Relaxed surfaces of ZrTiSi4 (Amm2)

Miller indices refer to the conventional cell with roughly a = 3.6 Å, b = 3.6 Å, c = 14.1 Å. A slab's termination, or an adsorbate's site, needn't be the most stable one. Unless it was free, the lattice is the bulk crystal's, which may come from another functional.

A (102) slab (12 Si, 3 Ti and 3 Zr atoms), relaxed in RPBE with the first 9 atoms held:
18
Lattice="3.6442 0 0 1.8221 8.0461 0 0 0 23.8449" pbc="T T F"
Si 3.644 5.875 6.293
Si 3.644 2.466 6.712
Zr 1.822 7.779 7.319
Ti 1.822 4.358 7.681
Si 1.822 1.708 8.237
Si 3.644 6.197 8.608
Si 3.644 3.948 9.499
Si 3.644 0.834 9.961
Zr 1.822 6.131 10.608
Ti 1.822 2.637 10.9
Si 1.822 0.034 11.565
Si 3.644 4.61 11.906
Si 3.644 2.391 12.784
Si 1.822 7.187 13.293
Zr 1.822 4.403 13.935
Ti 1.822 0.989 14.065
Si 3.644 6.524 14.828
Si 3.644 2.59 15.135

A (102) slab (12 Si, 3 Ti and 3 Zr atoms), relaxed in RPBE with the first 9 atoms held:
18
Lattice="3.6442 0 0 1.8221 8.0461 0 0 0 23.8449" pbc="T T F"
Si 3.644 2.585 6.232
Si 3.644 6.494 6.523
Ti 1.822 0.969 7.275
Zr 1.822 4.381 7.449
Si 1.822 7.165 8.051
Si 3.644 2.35 8.58
Si 3.644 4.543 9.499
Si 1.822 0.005 9.761
Ti 1.822 2.623 10.475
Zr 1.822 6.114 10.76
Si 3.644 0.807 11.402
Si 3.644 3.893 11.877
Si 3.644 6.157 12.756
Si 1.822 1.687 13.118
Ti 1.822 4.332 13.687
Zr 1.822 7.755 14.032
Si 3.644 2.44 14.649
Si 3.644 5.861 15.072

A (102) slab with H added as an adsorbate (1 H, 24 Si, 6 Ti and 6 Zr atoms), relaxed in RPBE with the first 18 atoms held:
37
Lattice="7.2885 0 0 1.8221 8.0461 0 0 0 23.8449" pbc="T T F"
Si 3.644 5.875 6.293
Si 7.288 5.875 6.293
Si 3.644 2.466 6.712
Si 7.288 2.466 6.712
Zr 1.822 7.779 7.319
Zr 5.466 7.779 7.319
Ti 1.822 4.358 7.681
Ti 5.466 4.358 7.681
Si 1.822 1.708 8.237
Si 5.466 1.708 8.237
Si 3.644 6.197 8.608
Si 7.288 6.197 8.608
Si 3.644 3.948 9.499
Si 7.288 3.948 9.499
Si 3.644 0.834 9.961
Si 7.288 0.834 9.961
Zr 1.822 6.131 10.608
Zr 5.466 6.131 10.608
Ti 1.822 2.642 10.9
Ti 5.466 2.641 10.902
Si 1.823 0.043 11.547
Si 5.466 0.044 11.543
Si 3.644 4.579 11.893
Si 7.289 4.585 11.897
Si 3.645 2.375 12.782
Si 7.289 2.367 12.78
Si 1.786 7.187 13.262
Si 5.504 7.184 13.268
Zr 1.809 4.382 13.935
Zr 5.481 4.378 13.94
Ti 1.822 0.977 14.022
Ti 5.466 0.975 14.052
Si 3.642 6.422 14.663
Si 7.291 6.506 14.841
Si 3.637 2.573 15.134
Si 7.294 2.583 15.133
H 3.64 7.532 15.746

A (102) slab with H added as an adsorbate (1 H, 24 Si, 6 Ti and 6 Zr atoms), relaxed in RPBE with the first 18 atoms held:
37
Lattice="7.2885 0 0 1.8221 8.0461 0 0 0 23.8449" pbc="T T F"
Si 3.644 2.585 6.232
Si 7.288 2.585 6.232
Si 3.644 6.494 6.523
Si 7.288 6.494 6.523
Ti 1.822 0.969 7.275
Ti 5.466 0.969 7.275
Zr 1.822 4.381 7.449
Zr 5.466 4.381 7.449
Si 1.822 7.165 8.051
Si 5.466 7.165 8.051
Si 3.644 2.35 8.58
Si 7.288 2.35 8.58
Si 3.644 4.543 9.499
Si 7.288 4.543 9.499
Si 1.822 0.005 9.761
Si 5.466 0.005 9.761
Ti 1.822 2.623 10.475
Ti 5.466 2.623 10.475
Zr 1.822 6.111 10.759
Zr 5.467 6.111 10.761
Si 3.644 0.798 11.381
Si 7.289 0.804 11.384
Si 7.289 3.971 11.843
Si 3.643 3.926 11.871
Si 3.645 6.191 12.75
Si 7.287 6.198 12.76
Si 1.848 1.69 13.091
Si 5.435 1.691 13.098
Ti 1.83 4.36 13.694
Ti 5.456 4.358 13.695
Zr 1.828 7.774 14.006
Zr 5.464 7.777 14.022
Si 7.29 2.56 14.478
Si 3.641 2.467 14.665
Si 3.643 5.877 15.07
Si 7.294 5.891 15.08
H 7.294 1.477 15.604

A (102) slab with H added as an adsorbate (1 H, 24 Si, 6 Ti and 6 Zr atoms), relaxed in RPBE with the first 18 atoms held:
37
Lattice="7.2885 0 0 1.8221 8.0461 0 0 0 23.8449" pbc="T T F"
Si 3.644 2.585 6.232
Si 7.288 2.585 6.232
Si 3.644 6.494 6.523
Si 7.288 6.494 6.523
Ti 1.822 0.969 7.275
Ti 5.466 0.969 7.275
Zr 1.822 4.381 7.449
Zr 5.466 4.381 7.449
Si 1.822 7.165 8.051
Si 5.466 7.165 8.051
Si 3.644 2.35 8.58
Si 7.288 2.35 8.58
Si 3.644 4.543 9.499
Si 7.288 4.543 9.499
Si 1.822 0.005 9.761
Si 5.466 0.005 9.761
Ti 1.822 2.623 10.475
Ti 5.466 2.623 10.475
Zr 1.829 6.109 10.765
Zr 5.458 6.108 10.766
Si 3.642 0.808 11.402
Si 7.287 0.804 11.398
Si 3.646 3.896 11.881
Si 7.286 3.892 11.866
Si 7.285 6.159 12.745
Si 3.645 6.125 12.817
Si 1.817 1.684 13.096
Si 5.472 1.694 13.14
Ti 1.8 4.317 13.661
Ti 5.489 4.322 13.668
Zr 1.827 7.756 14.023
Zr 5.46 7.77 14.016
Si 7.299 2.443 14.636
Si 3.632 2.473 14.603
Si 7.284 5.887 15.068
Si 3.649 6.029 15.233
H 3.663 5.19 16.484

A (113) slab (16 Si, 4 Ti and 4 Zr atoms), relaxed in RPBE with the first 12 atoms held:
24
Lattice="5.154 0 0 1.2889 8.1486 0 0 0 22.2112" pbc="T T F"
Si 1.288 5.098 9.769
Ti 2.576 2.59 9.881
Si 1.288 0.209 10.062
Si 3.865 0.212 10.063
Si 5.153 3.084 10.147
Zr 3.865 5.85 10.174
Si 3.865 3.875 12.037
Ti 5.153 1.368 12.15
Si 2.576 7.138 12.332
Si 5.153 7.135 12.33
Si 2.576 1.862 12.416
Zr 1.288 4.628 12.443
Si 3.892 6.282 7.311
Si 2.523 4.395 7.714
Si 1.266 1.426 7.825
Si 3.865 1.433 7.819
Ti 5.106 3.843 7.786
Zr 1.293 7.053 7.921
Ti 2.564 0.17 14.306
Si 1.306 2.513 14.482
Zr 3.894 3.346 14.602
Si 2.594 5.992 14.59
Si 5.12 5.985 14.602
Si 5.098 0.564 14.792

A (113) slab (16 Si, 4 Ti and 4 Zr atoms), relaxed in RPBE with the first 12 atoms held:
24
Lattice="5.154 0 0 1.2889 8.1486 0 0 0 22.2112" pbc="T T F"
Si 3.892 6.282 6.061
Ti 5.106 3.843 6.536
Si 2.523 4.395 6.464
Si 1.266 1.426 6.575
Si 3.865 1.433 6.569
Zr 1.293 7.053 6.671
Si 1.288 5.098 8.519
Ti 2.576 2.59 8.631
Si 1.288 0.209 8.812
Si 3.865 0.212 8.813
Si 5.153 3.084 8.897
Zr 3.865 5.85 8.924
Si 3.878 3.911 10.802
Ti 5.174 1.383 10.938
Si 2.586 7.135 11.087
Si 5.158 7.131 11.111
Si 2.56 1.953 11.199
Zr 1.294 4.591 11.25
Ti 2.568 0.182 13.052
Si 1.309 2.514 13.298
Zr 3.896 3.35 13.372
Si 2.602 6.003 13.351
Si 5.125 5.989 13.382
Si 5.101 0.565 13.559

A (113) slab (16 Si, 4 Ti and 4 Zr atoms), relaxed in RPBE with the first 12 atoms held:
24
Lattice="5.154 0 0 1.2889 8.1486 0 0 0 22.2112" pbc="T T F"
Si 5.098 0.564 6.169
Zr 3.894 3.346 6.359
Si 2.594 5.992 6.371
Si 5.12 5.985 6.359
Si 1.306 2.513 6.479
Ti 2.564 0.17 6.655
Si 2.576 1.862 8.546
Zr 1.288 4.628 8.519
Si 2.576 7.138 8.629
Si 5.153 7.135 8.631
Ti 5.153 1.368 8.812
Si 3.865 3.875 8.924
Si 5.148 2.997 10.821
Zr 3.823 5.836 10.862
Si 1.257 0.226 10.951
Si 3.854 0.22 10.967
Ti 2.57 2.638 11.032
Si 1.265 5.045 11.225
Zr 1.272 7.042 13.059
Si 1.26 1.458 13.164
Si 3.825 1.466 13.167
Ti 5.083 3.836 13.182
Si 2.503 4.362 13.271
Si 3.865 6.256 13.701

A (113) slab with H added as an adsorbate (1 H, 32 Si, 8 Ti and 8 Zr atoms), relaxed in RPBE with the first 24 atoms held:
49
Lattice="-3.8651 8.1486 0 -10.308 0 0 0 0 22.2112" pbc="T T F"
Si -11.57 6.282 6.061
Si -6.416 6.282 6.061
Ti -10.356 3.843 6.536
Ti -5.202 3.843 6.536
Si -7.785 4.395 6.464
Si -2.631 4.395 6.464
Si -9.042 1.426 6.575
Si -6.443 1.433 6.569
Si -3.888 1.426 6.575
Si -1.289 1.433 6.569
Zr -9.015 7.053 6.671
Zr -3.861 7.053 6.671
Si -9.02 5.098 8.519
Si -3.866 5.098 8.519
Ti -7.732 2.59 8.631
Ti -2.578 2.59 8.631
Si -9.02 0.209 8.812
Si -6.443 0.212 8.813
Si -3.866 0.209 8.812
Si -1.289 0.212 8.813
Si -10.309 3.084 8.897
Si -5.155 3.084 8.897
Zr -11.597 5.85 8.924
Zr -6.443 5.85 8.924
Si -11.593 3.91 10.798
Si -6.437 3.894 10.807
Ti -10.289 1.387 10.943
Ti -5.135 1.377 10.945
Si -5.141 7.162 11.048
Si -12.882 7.127 11.097
Si -10.309 7.129 11.106
Si -7.719 7.128 11.088
Si -7.747 1.929 11.191
Si -2.593 1.943 11.2
Zr -9.021 4.587 11.244
Zr -3.869 4.596 11.244
Ti -7.737 0.18 13.054
Ti -2.563 0.161 13.065
Si -8.99 2.52 13.279
Si -3.835 2.509 13.296
Si -7.721 6.013 13.306
Zr -11.559 3.353 13.369
Zr -6.387 3.378 13.408
Si -12.883 6.005 13.353
Si -10.351 5.985 13.364
Si -5.166 5.953 13.4
Si -10.344 0.588 13.593
Si -5.197 0.554 13.559
H -5.325 4.848 14.586

A (113) slab with H added as an adsorbate (1 H, 32 Si, 8 Ti and 8 Zr atoms), relaxed in RPBE with the first 24 atoms held:
49
Lattice="-3.8651 8.1486 0 -10.308 0 0 0 0 22.2112" pbc="T T F"
Si -10.363 0.564 6.169
Si -5.209 0.564 6.169
Zr -11.568 3.346 6.359
Zr -6.414 3.346 6.359
Si -12.868 5.992 6.371
Si -10.342 5.985 6.359
Si -7.714 5.992 6.371
Si -5.188 5.985 6.359
Si -9.002 2.513 6.479
Si -3.848 2.513 6.479
Ti -7.744 0.17 6.655
Ti -2.59 0.17 6.655
Si -7.732 1.862 8.546
Si -2.578 1.862 8.546
Zr -9.02 4.628 8.519
Zr -3.866 4.628 8.519
Si -12.886 7.138 8.629
Si -10.309 7.135 8.631
Si -7.732 7.138 8.629
Si -5.155 7.135 8.631
Ti -10.309 1.368 8.812
Ti -5.155 1.368 8.812
Si -11.597 3.875 8.924
Si -6.443 3.875 8.924
Si -10.315 2.986 10.816
Si -5.157 2.994 10.814
Si -9.043 0.227 10.942
Si -3.891 0.231 10.944
Zr -11.642 5.834 10.863
Zr -6.492 5.856 10.877
Si -6.447 0.212 10.968
Si -1.288 0.222 10.952
Ti -7.726 2.627 11.033
Ti -2.585 2.636 11.027
Si -9.043 5.027 11.22
Si -3.894 5.041 11.236
Zr -9.008 7.019 13.044
Zr -3.855 7.053 13.044
Si -3.899 1.462 13.142
Si -9.038 1.444 13.16
Si -6.487 1.434 13.175
Si -1.339 1.441 13.155
Ti -10.375 3.812 13.175
Ti -5.209 3.776 13.191
Si -7.804 4.261 13.234
Si -2.644 4.372 13.272
Si -6.353 6.143 13.697
Si -11.562 6.263 13.697
H -7.418 6.914 14.564

A (113) slab with H added as an adsorbate (1 H, 32 Si, 8 Ti and 8 Zr atoms), relaxed in RPBE with the first 24 atoms held:
49
Lattice="-3.8651 8.1486 0 -10.308 0 0 0 0 22.2112" pbc="T T F"
Si -10.363 0.564 6.169
Si -5.209 0.564 6.169
Zr -11.568 3.346 6.359
Zr -6.414 3.346 6.359
Si -12.868 5.992 6.371
Si -10.342 5.985 6.359
Si -7.714 5.992 6.371
Si -5.188 5.985 6.359
Si -9.002 2.513 6.479
Si -3.848 2.513 6.479
Ti -7.744 0.17 6.655
Ti -2.59 0.17 6.655
Si -7.732 1.862 8.546
Si -2.578 1.862 8.546
Zr -9.02 4.628 8.519
Zr -3.866 4.628 8.519
Si -12.886 7.138 8.629
Si -10.309 7.135 8.631
Si -7.732 7.138 8.629
Si -5.155 7.135 8.631
Ti -10.309 1.368 8.812
Ti -5.155 1.368 8.812
Si -11.597 3.875 8.924
Si -6.443 3.875 8.924
Si -10.305 3.002 10.819
Si -5.157 3.014 10.83
Si -6.45 0.193 10.887
Si -3.892 0.227 10.945
Zr -11.641 5.834 10.858
Zr -6.48 5.844 10.852
Si -9.041 0.229 10.966
Si -1.289 0.221 10.961
Ti -2.584 2.638 11.03
Ti -7.722 2.629 11.07
Si -9.045 5.058 11.204
Si -3.894 5.053 11.224
Zr -3.887 7.04 13.045
Zr -9.05 7.057 13.039
Si -3.877 1.436 13.143
Si -9.046 1.44 13.174
Si -6.487 1.403 13.203
Si -1.324 1.467 13.161
Ti -10.38 3.839 13.184
Ti -5.263 3.81 13.224
Si -7.819 4.423 13.238
Si -2.658 4.364 13.26
Si -11.605 6.256 13.702
Si -6.443 6.289 13.687
H -6.286 2.563 14.333

A (113) slab with H added as an adsorbate (1 H, 32 Si, 8 Ti and 8 Zr atoms), relaxed in RPBE with the first 24 atoms held:
49
Lattice="-3.8651 8.1486 0 -10.308 0 0 0 0 22.2112" pbc="T T F"
Si -11.57 6.282 6.061
Si -6.416 6.282 6.061
Ti -10.356 3.843 6.536
Ti -5.202 3.843 6.536
Si -7.785 4.395 6.464
Si -2.631 4.395 6.464
Si -9.042 1.426 6.575
Si -6.443 1.433 6.569
Si -3.888 1.426 6.575
Si -1.289 1.433 6.569
Zr -9.015 7.053 6.671
Zr -3.861 7.053 6.671
Si -9.02 5.098 8.519
Si -3.866 5.098 8.519
Ti -7.732 2.59 8.631
Ti -2.578 2.59 8.631
Si -9.02 0.209 8.812
Si -6.443 0.212 8.813
Si -3.866 0.209 8.812
Si -1.289 0.212 8.813
Si -10.309 3.084 8.897
Si -5.155 3.084 8.897
Zr -11.597 5.85 8.924
Zr -6.443 5.85 8.924
Si -11.574 3.919 10.803
Si -6.429 3.911 10.788
Ti -10.289 1.385 10.942
Ti -5.148 1.362 10.988
Si -12.878 7.135 11.085
Si -10.314 7.128 11.073
Si -7.707 7.134 11.062
Si -5.138 7.132 11.097
Si -7.746 1.962 11.205
Si -2.596 1.963 11.213
Zr -3.86 4.59 11.249
Zr -9.004 4.601 11.26
Ti -7.744 0.17 13.024
Ti -2.543 0.179 13.026
Si -8.978 2.515 13.308
Si -3.84 2.518 13.28
Si -10.337 6.023 13.331
Si -7.68 6.032 13.32
Zr -11.558 3.364 13.372
Zr -6.412 3.432 13.352
Si -12.858 6 13.363
Si -5.16 6.007 13.38
Si -10.347 0.583 13.568
Si -5.152 0.355 13.694
H -5.085 0.584 15.199
